Relaxed structures: amorphous Si51La30Zr19 oxynitride with 35% N

A learned potential made each cell by melting and quenching, and DFT then relaxed it at 0 K.

A cell of the glass, with its volume free (La12N22O41Si20Zr8), relaxed in r2SCAN+rVV10:
103
Lattice="11.195 0 0 0 11.195 0 0 0 11.195" pbc="T T T"
Si 1.615 5.895 0.052
N 5.98 5.439 0.156
Si 10.096 6.631 0.173
N 8.485 6.203 0.365
O 9.602 10.62 0.427
O 2.37 10.845 0.371
Si 7.531 4.813 0.505
La 1.281 8.752 1.285
Zr 5.422 8.855 1.357
O 7.496 9.299 1.443
O 4.748 3.582 1.49
Si 3.216 0.01 1.745
O 3.051 1.658 1.834
La 0.954 3.17 1.798
N 1.712 5.912 1.751
N 10.465 7.119 1.836
N 4.904 10.872 1.819
O 7.417 0.875 1.924
O 7.809 4.031 1.883
O 3.621 8.235 1.954
La 4.117 5.833 2.194
Zr 8.263 7.442 2.161
Zr 8.945 10.517 2.537
Si 4.018 2.724 2.618
Si 6.009 0.589 2.747
O 6.107 7.387 2.683
O 10.978 10.096 2.654
Si 0.392 6.234 2.826
N 2.382 10.47 3.013
N 0.268 1.445 3.3
O 2.97 3.736 3.331
O 10.973 4.746 3.358
Si 0.857 11.033 3.483
N 5.188 1.918 3.56
O 8.874 8.862 3.603
O 8.163 6.281 3.758
La 8.563 3.889 3.969
O 6.638 10.899 3.995
N 0.939 7.102 4.189
O 8.954 0.634 4.371
O 4.161 6.564 4.445
N 6.187 4.486 4.689
Zr 6.257 6.481 4.719
La 2.825 8.552 4.691
Si 5.603 2.905 4.974
Si 7.553 0.395 5.189
N 0.88 10.702 5.214
Zr 10.938 1.418 5.314
La 9.849 7.354 5.31
La 1.842 4.719 5.368
N 6.833 1.886 5.753
O 1.374 2.488 5.86
O 8.841 5.273 5.852
O 4.581 10.103 5.937
N 4.283 3.094 6.015
La 3.146 1.026 6.187
O 7.498 7.608 6.201
N 9.826 2.85 6.438
N 7.465 10.504 6.514
O 5.354 6.664 6.756
O 0.012 5.193 6.88
N 9.974 0.265 7.048
Si 9.71 4.491 6.953
O 1.947 8.536 7.019
Si 5.797 10.302 6.988
O 9.873 8.938 7.069
Zr 0.543 10.006 7.124
Zr 4.708 4.747 7.197
Si 6.577 1.948 7.496
Si 6.567 7.52 7.504
Si 8.882 10.214 7.519
O 2.778 4.895 7.551
O 1.657 0.291 7.84
N 5.466 0.617 7.832
Si 9.686 1.763 7.79
O 5.832 8.938 7.925
N 6.198 3.516 8.205
N 8.068 1.894 8.433
N 9.167 4.508 8.533
La 3.368 8.092 8.822
Si 7.843 3.608 8.924
O 6.994 6.851 8.919
O 10.795 1.913 8.977
La 0.686 4.045 9.012
O 3.304 1.711 9.24
O 4.633 5.919 9.175
N 8.625 10.15 9.199
Si 4.5 0.56 9.284
O 3.77 10.327 9.34
O 0.203 10.155 9.649
Zr 1.464 0.654 9.876
Si 5.851 6.547 10.107
Si 9.893 9.713 10.238
La 4.586 3.553 10.422
O 5.479 1.114 10.456
O 7.659 3.519 10.576
O 2.142 7.341 10.643
La 7.759 0.764 10.701
O 2.537 4.647 10.737
N 0.036 5.555 10.73
O 5.316 8.003 10.688
O 10.17 8.155 10.654
O 1.092 2.251 10.927

A cell of the glass, with its volume free (La11N21O39Si20Zr7), relaxed in r2SCAN+rVV10:
98
Lattice="10.9698 0 0 0 10.9698 0 0 0 10.9698" pbc="T T T"
O 3.39 0.135 0.142
La 5.525 5.922 0.102
La 10.221 5.873 0.215
O 6.023 0.392 0.258
Si 2.373 5.592 0.295
La 2.537 8.672 0.533
La 3.916 2.47 0.842
O 7.969 2.188 0.906
O 0.479 10.103 0.913
O 1.301 6.595 1.114
N 7.835 4.991 1.242
N 3.492 4.792 1.323
Si 0.226 2.442 1.479
Si 8.483 3.499 1.8
N 10.217 3.786 1.759
O 9.12 7.337 1.788
O 1.776 2.388 1.918
N 6.535 7.505 1.853
La 7.976 9.535 1.857
O 10.471 1.162 2.246
Si 7.824 6.385 2.226
O 3.845 7.511 2.372
Si 0.205 10.658 2.443
O 5.315 9.778 2.48
Si 5.284 8.143 2.807
O 4.482 1.344 2.902
O 9.973 9.76 3.138
O 7.024 0.548 3.226
Zr 3.51 5.479 3.239
O 1.526 10.694 3.317
Si 5.408 0.151 3.497
N 8.215 3.099 3.479
O 5.138 4.559 3.784
N 7.757 6.023 3.875
La 2.454 1.639 4.225
N 2.049 4.18 4.239
Si 7.785 1.632 4.251
La 10.456 4.113 4.387
N 5.572 7.994 4.476
O 0.756 7.621 4.604
Zr 6.829 4.336 4.852
Si 7.038 7.187 4.945
Zr 10.044 8.725 4.938
N 5.165 10.72 5.11
O 8.743 0.69 5.174
O 3.086 9.113 5.157
O 0.278 2.108 5.331
O 6.668 2.278 5.292
N 3.063 6.431 5.35
Si 2.117 7.812 5.47
Si 4.742 9.135 5.53
N 8.186 8.218 5.596
Si 2.422 4.915 5.689
O 6.43 6.036 6.036
O 8.768 4.354 6.136
N 0.024 9.817 6.342
Zr 10.347 0.861 6.592
O 3.255 1.651 6.581
O 3.614 4.254 6.635
O 1.197 4.969 6.821
O 10.244 6.826 6.93
La 6.561 0.628 7.143
O 1.875 8.036 7.12
N 4.726 8.895 7.236
O 8.965 2.091 7.448
Si 3.782 2.861 7.502
La 2.712 10.51 7.588
Si 8.827 3.692 7.669
O 5.381 2.867 7.771
Si 0.077 5.683 7.792
La 7.851 6.663 7.79
La 3.741 6.5 7.967
Zr 0.008 8.515 8.076
N 0.705 1.155 8.373
N 10.267 4.322 8.444
N 7.52 4.353 8.524
O 9.69 10.316 8.468
N 7.073 9.552 8.574
Si 5.66 8.662 8.669
O 4.596 0.457 8.791
O 2.914 3.092 8.855
O 0.574 6.616 9.024
N 5.844 7.008 8.953
Zr 0.898 3.047 9.142
Si 6.424 3.201 9.081
N 7.158 1.712 9.27
O 1.232 9.535 9.387
Si 8.485 9.627 9.398
O 9.258 8.144 9.538
Zr 10.915 0.097 10.037
O 4.773 9.192 10.047
O 5.453 3.666 10.311
N 3.26 6.639 10.275
Si 4.754 10.829 10.286
O 1.342 4.46 10.622
Si 7.507 1.096 10.738
O 0.167 2.014 10.827
N 8.638 10.702 10.76

A cell of the glass, with its volume free (La12N22O41Si20Zr8), relaxed in r2SCAN+rVV10:
103
Lattice="11.0663 0 0 0 11.0663 0 0 0 11.0663" pbc="T T T"
Si 10.419 1.255 0.019
O 0.982 1.374 0.154
N 2.568 7.318 0.194
Si 2.31 9.014 0.162
Si 8.431 5.336 0.342
O 3.229 2.634 0.4
O 5.623 3.269 0.401
N 1.28 4.295 0.474
O 7.417 0.976 0.602
Si 4.704 1.926 0.614
Si 9.01 8.094 0.574
Si 8.571 10.948 0.643
O 10.609 7.991 0.766
N 5.162 9.719 1.116
O 8.237 6.749 1.241
N 8.387 9.448 1.34
O 8.307 4.177 1.426
O 9.786 0.826 1.577
O 4.835 6.504 1.804
N 2.225 9.385 1.827
N 4.559 1.29 2.199
Si 1.346 4.619 2.152
N 0.926 6.308 2.39
Zr 2.935 7.213 2.358
O 2.967 4.738 2.504
La 6.56 8.273 2.482
Zr 3.9 10.351 2.607
La 10.941 9.823 2.692
La 8.679 2.624 3.102
O 6.426 2.756 3.208
N 0.198 3.842 3.161
La 5.218 4.697 3.353
Zr 9.958 6.12 3.362
O 9.22 7.955 3.503
Si 5.4 1.506 3.683
O 0.521 0.962 3.796
N 4.428 8.782 3.941
O 6.592 0.34 3.967
Si 0.539 2.554 4.233
O 8.314 5.062 4.185
O 3.612 6.358 4.495
N 6.277 6.729 4.494
O 4.103 0.435 4.555
O 2.064 2.919 4.787
N 0.556 9.423 4.885
O 8.953 10.797 4.948
Si 4.795 7.421 4.958
O 5.082 2.511 5.179
O 10.557 6.318 5.16
N 10.282 2.501 5.33
La 1.583 5.326 5.333
Si 7.465 0.282 5.379
Si 7.391 5.763 5.406
Zr 10.967 0.324 5.85
La 9.254 8.458 5.806
N 7.621 1.949 5.878
O 6.424 4.497 5.876
Zr 4.503 10.087 6.03
Zr 3.294 2.183 6.3
Si 1.244 8.918 6.338
Si 6.283 2.954 6.384
N 6.613 10.273 6.413
O 4.754 7.923 6.518
O 1.629 1.084 6.617
Si 9.184 2.337 6.636
O 1.594 7.336 6.576
N 8.104 6.524 6.728
O 2.687 9.562 6.891
O 3.002 4.089 7.042
O 9.756 1.005 7.37
O 0.558 4.497 7.395
N 0.126 9.664 7.437
N 4.18 0.556 7.498
O 8.753 3.469 7.717
N 5.566 2.836 7.907
O 8.461 9.403 8.03
Si 7.05 10.218 8.118
La 9.771 5.466 8.195
Si 1.885 4.134 8.271
Si 5.302 1.283 8.544
La 3.008 7.564 8.493
O 6.938 0.736 8.554
La 6.759 7.182 8.682
La 2.026 0.228 8.767
N 1.903 2.713 9.142
O 4.764 6.403 9.248
O 0.172 7.266 9.18
Zr 10.301 9.183 9.247
N 5.969 9.464 9.22
O 2.158 5.422 9.259
La 7.591 2.671 10.013
O 7.419 5.226 10.142
O 8.693 7.947 10.057
O 3.485 9.64 10.17
N 4.893 0.877 10.253
O 1.104 9.568 10.262
N 9.714 10.922 10.383
Si 5.084 10.162 10.526
O 9.82 2.621 10.553
O 9.889 5.47 10.733
Si 1.744 2.82 10.82
La 4.12 5.067 10.914
Zr 0.708 6.315 10.942

A cell of the glass, with its volume free (La12N22O41Si21Zr7), relaxed in r2SCAN+rVV10:
103
Lattice="11.3713 0 0 0 11.3713 0 0 0 11.3713" pbc="T T T"
N 5.16 7.088 0.112
O 7.923 7.101 0.202
N 11.146 4.898 0.309
Si 8.292 8.687 0.414
Si 5.07 1.191 0.589
Zr 3.259 7.335 0.635
O 6.933 9.422 0.927
O 3.612 1.844 1.063
N 0.99 7.132 1.437
La 8.012 2.214 1.498
O 9.463 8.533 1.519
La 2.969 10.842 1.632
N 5.556 0.289 1.959
La 9.698 5.999 2.048
O 3.961 8.855 2.036
O 11.098 10.777 2.069
La 4.281 4.069 2.208
Si 6.738 10.454 2.198
Zr 0.005 8.794 2.269
O 8.314 4.318 2.399
O 3.503 6.336 2.398
O 8.15 11.297 2.369
Zr 5.275 7.668 3.025
O 6.327 5.854 3.061
O 9.747 1.936 3.295
N 6.152 3.114 3.392
O 11.254 5.009 3.401
O 1.628 9.568 3.405
Si 7.124 4.48 3.532
Zr 1.616 6.067 3.472
N 6.477 9.439 3.546
Zr 9.902 11.368 3.542
N 2.536 4.284 3.84
O 10.912 7.636 3.775
O 3.011 0.337 4.106
La 0.272 2.959 4.282
La 5.371 1.145 4.489
Si 1.753 10.739 4.526
O 0.429 0.316 4.707
N 9.095 9.922 4.824
O 7.953 4.778 4.904
N 4.625 7.329 4.912
Si 7.418 9.665 4.986
O 1.933 6.813 5.357
O 7.358 8.067 5.694
La 10.158 8.091 5.9
N 6.638 10.898 5.905
La 3.507 4.72 6.003
O 2.095 10.047 5.972
Si 5.872 7.438 6.079
Si 8.905 4.576 6.216
O 10.025 5.813 6.176
N 4.448 2.53 6.346
O 1.412 3.331 6.339
Zr 3.138 8.226 6.253
N 10.032 3.279 6.4
O 5.913 5.926 6.742
La 2.406 1.139 7.027
O 5.18 8.604 6.988
Zr 0.077 4.589 7.339
Si 6.804 11.304 7.497
O 6.669 1.599 7.674
N 8.081 4.574 7.674
Si 5.23 2.525 7.855
N 3.197 7.298 8.025
Si 6.659 5.32 8.143
N 0.382 6.736 8.117
O 2.161 4.806 8.197
O 8.25 10.925 8.156
La 8.902 2.408 8.441
O 9.953 8.92 8.407
Si 1.992 6.385 8.73
N 3.141 10.541 8.723
O 5.737 10.834 8.663
N 5.702 3.939 8.768
O 1.208 1.558 8.899
N 4.102 1.764 8.895
Si 11.158 7.977 9.085
O 10.953 3.809 9.165
N 6.602 6.637 9.196
O 0.89 9.159 9.22
Si 9.353 10.303 9.207
Si 4.358 0.167 9.309
La 4.952 8.437 9.286
N 10.26 0.266 9.582
Si 2.071 10.002 9.876
Si 0.317 0.893 10.103
La 2.395 3.383 10.133
N 2.028 6.242 10.446
Si 5.703 3.716 10.524
O 8.657 9.54 10.466
O 10.841 7.408 10.582
Si 10.647 3.592 10.789
O 1.378 11.194 10.835
O 9.146 3.023 10.869
Si 6.584 6.397 10.864
O 4.565 11.326 10.929
O 2.848 9.125 11.01
O 0.257 2.232 11.13
O 4.238 4.186 11.108
N 6.143 2.24 11.23
O 6.753 4.798 11.201
Si 0.568 6.354 11.323

A cell of the glass, with its volume free (La12N22O41Si20Zr8), relaxed in r2SCAN+rVV10:
103
Lattice="11.2034 0 0 0 11.2034 0 0 0 11.2034" pbc="T T T"
N 4.412 3.58 0.198
N 9.873 5.67 0.313
N 6.629 5.322 0.541
Zr 0.045 0.637 0.68
O 6.831 10.362 0.779
O 9.419 10.687 0.794
O 4.072 6.095 0.999
O 3.196 10.106 1.047
Si 3.52 0.496 1.284
N 1.937 1.215 1.503
O 7.496 2.384 1.49
La 6.349 7.484 1.527
La 2.548 3.849 1.676
O 0.597 8.583 1.672
La 2.951 8.057 1.843
Si 8.181 10.198 1.779
O 0.968 5.442 1.921
Si 10.568 5.549 1.873
Zr 7.642 4.28 2.082
O 8.334 8.601 2.108
O 4.41 1.02 2.517
O 9.718 4.324 2.632
N 10.928 0.701 2.949
O 5.113 8.871 2.948
O 10.354 6.831 2.989
Si 1.43 1.057 3.165
O 7.503 6.19 3.203
Si 0.141 8.216 3.191
N 8.206 11.043 3.208
La 6.306 1.329 3.621
N 1.542 2.674 3.758
O 6.735 3.71 3.807
O 1.535 7.755 3.95
Si 9.801 10.889 3.899
N 10.297 9.229 4.03
O 2.106 11.076 4.022
Zr 8.651 7.702 4.07
O 3.482 4.691 4.227
La 10.34 2.689 4.342
Si 5.349 8.75 4.563
Si 2.485 3.515 4.886
N 4.13 7.638 5.022
N 6.889 8.231 5.038
La 6.022 5.506 5.281
O 5.086 10.238 5.287
N 9.632 0.539 5.388
Zr 2.566 6.43 5.437
O 3.331 2.404 5.747
La 2.656 9.765 5.677
N 1.585 4.558 5.89
N 8.804 6.941 6.078
N 6.773 1.303 6.213
O 10.182 4.499 6.281
Si 8.284 0.489 6.378
O 0.27 2.29 6.471
O 1.543 7.629 6.712
Si 7.604 8.109 6.694
Si 0.415 3.853 6.813
N 7.852 10.032 6.845
Si 9.175 5.579 7.002
N 5.264 3.736 7.106
O 7.711 4.789 7.088
Si 4.02 2.523 7.219
Zr 5.7 10.877 7.245
O 3.771 5.994 7.255
O 6.253 7.393 7.455
O 4.157 0.96 7.653
O 4.237 9.517 7.745
O 1.339 9.93 7.744
O 8.738 1.345 7.793
Zr 7.166 2.877 7.816
La 11.02 0.544 8.051
Si 4.329 4.757 8.189
Si 1.245 8.302 8.168
O 8.36 8.182 8.307
N 3.226 3.446 8.498
O 0.53 3.882 8.453
O 9.69 5.645 8.549
Si 8.2 9.797 8.525
Zr 4.505 7.674 8.687
O 11.135 7.932 8.942
O 2.52 8.038 9.176
N 6.764 10.43 9.21
O 1.575 1.518 9.258
Si 1.796 3.112 9.341
O 9.483 10.397 9.274
N 6.119 2.261 9.412
O 8.487 3.556 9.517
N 4.994 5.603 9.511
La 7.559 6.142 9.593
La 2.949 10.539 9.72
Zr 10.299 4.218 10.123
Si 4.884 2.283 10.513
N 5.071 8.525 10.488
Si 6.472 9.453 10.562
O 0.656 10.477 10.621
La 8.013 1.334 10.658
O 1.339 3.813 10.722
O 10.327 2.125 10.848
O 7.695 8.307 10.773
La 10.287 8.548 10.893
N 4.236 0.854 10.972
Si 5.008 5.132 11.198

A cell of the glass, with its volume free (La12N22O39Si20Zr7), relaxed in r2SCAN+rVV10:
100
Lattice="11.1255 0 0 0 11.1255 0 0 0 11.1255" pbc="T T T"
O 2.648 1.327 0.123
O 11.077 0.756 0.152
O 4.458 7.209 0.189
O 6.415 8.893 0.377
Zr 0.227 9.172 0.507
La 2.285 6.277 0.585
Zr 9.719 6.244 0.678
O 6.947 6.29 0.847
O 6.23 3.739 0.941
Si 1.312 0.944 1.044
La 9.43 2.87 1
O 9.388 10.027 0.999
N 0.061 4.842 1.215
O 7.396 0.475 1.474
O 0.4 7.561 1.554
N 1.644 10.487 1.585
La 4.37 2.48 1.69
O 2.712 4.208 1.834
Si 6.785 4.974 1.842
N 0.842 2.199 2.027
Si 1.088 3.863 2.179
Si 8.661 10.845 2.211
O 4.145 0.3 2.344
O 9.126 7.284 2.409
N 8.204 4.58 2.602
O 5.526 5.406 2.836
Si 2.855 10.472 2.833
O 9.474 0.841 2.981
O 2.522 6.553 3.031
N 3.733 9.016 3.008
O 8.02 9.672 3.16
Si 8.4 8.106 3.581
N 0.991 4.19 3.843
O 6.821 7.616 3.771
La 0.099 6.635 3.941
O 3.939 3.019 3.999
Si 3.157 7.774 4.001
Zr 2.965 4.75 4.07
La 5.691 10.025 4.063
Si 5.876 6.32 4.173
N 2.199 0.002 4.278
La 0.073 1.675 4.311
Si 8.244 4.491 4.283
O 8.335 2.937 4.705
O 5.945 1.06 4.837
N 4.426 6.839 4.832
N 9.368 8.079 4.941
N 1.813 8.281 4.93
O 6.902 5.312 5.022
O 9.479 5.263 4.98
Si 1.569 9.922 5.357
O 11.016 10.258 5.405
Zr 7.681 1.347 5.737
La 3.545 1.526 5.771
O 2.368 5.05 5.958
Si 9.658 9.432 5.95
N 8.249 10.465 5.955
O 1.18 1.952 6.263
N 5.145 9.91 6.53
O 0.25 6.46 6.729
La 8.975 6.4 6.923
N 2.209 10.223 6.895
Si 1.196 5.209 7.044
O 7.111 7.889 7.045
N 9.631 1.842 7.082
Si 0.098 2.336 7.426
La 4.949 7.26 7.358
O 0.246 3.998 7.53
N 9.986 8.681 7.469
Zr 7.001 9.849 7.501
Si 3.775 10.159 7.562
N 6.913 1.395 7.721
O 3.054 3.284 7.754
La 1.383 8.307 8.146
N 3.955 0.693 8.197
Si 8.47 2.109 8.325
O 8.146 3.715 8.396
O 4.761 5.167 8.379
O 2.145 5.767 8.359
Si 3.308 4.605 8.672
N 3.753 8.856 8.67
Si 5.543 1.137 8.803
N 0.652 1.647 8.916
Si 9.71 8.872 9.106
Zr 2.729 2.009 9.313
O 8.208 9.449 9.277
O 10.741 10.181 9.535
O 6.449 6.918 9.556
N 5.96 10.853 9.618
Si 10.577 0.737 9.714
N 8.948 1.292 9.812
O 5.134 2.393 9.769
La 6.589 4.481 9.798
O 2.971 4.069 10.166
N 10.152 7.684 10.229
O 1.838 8.487 10.585
Zr 7.479 10.564 10.809
O 8.813 4.681 10.933
La 3.94 9.603 10.894
Si 6.069 7.358 11.058
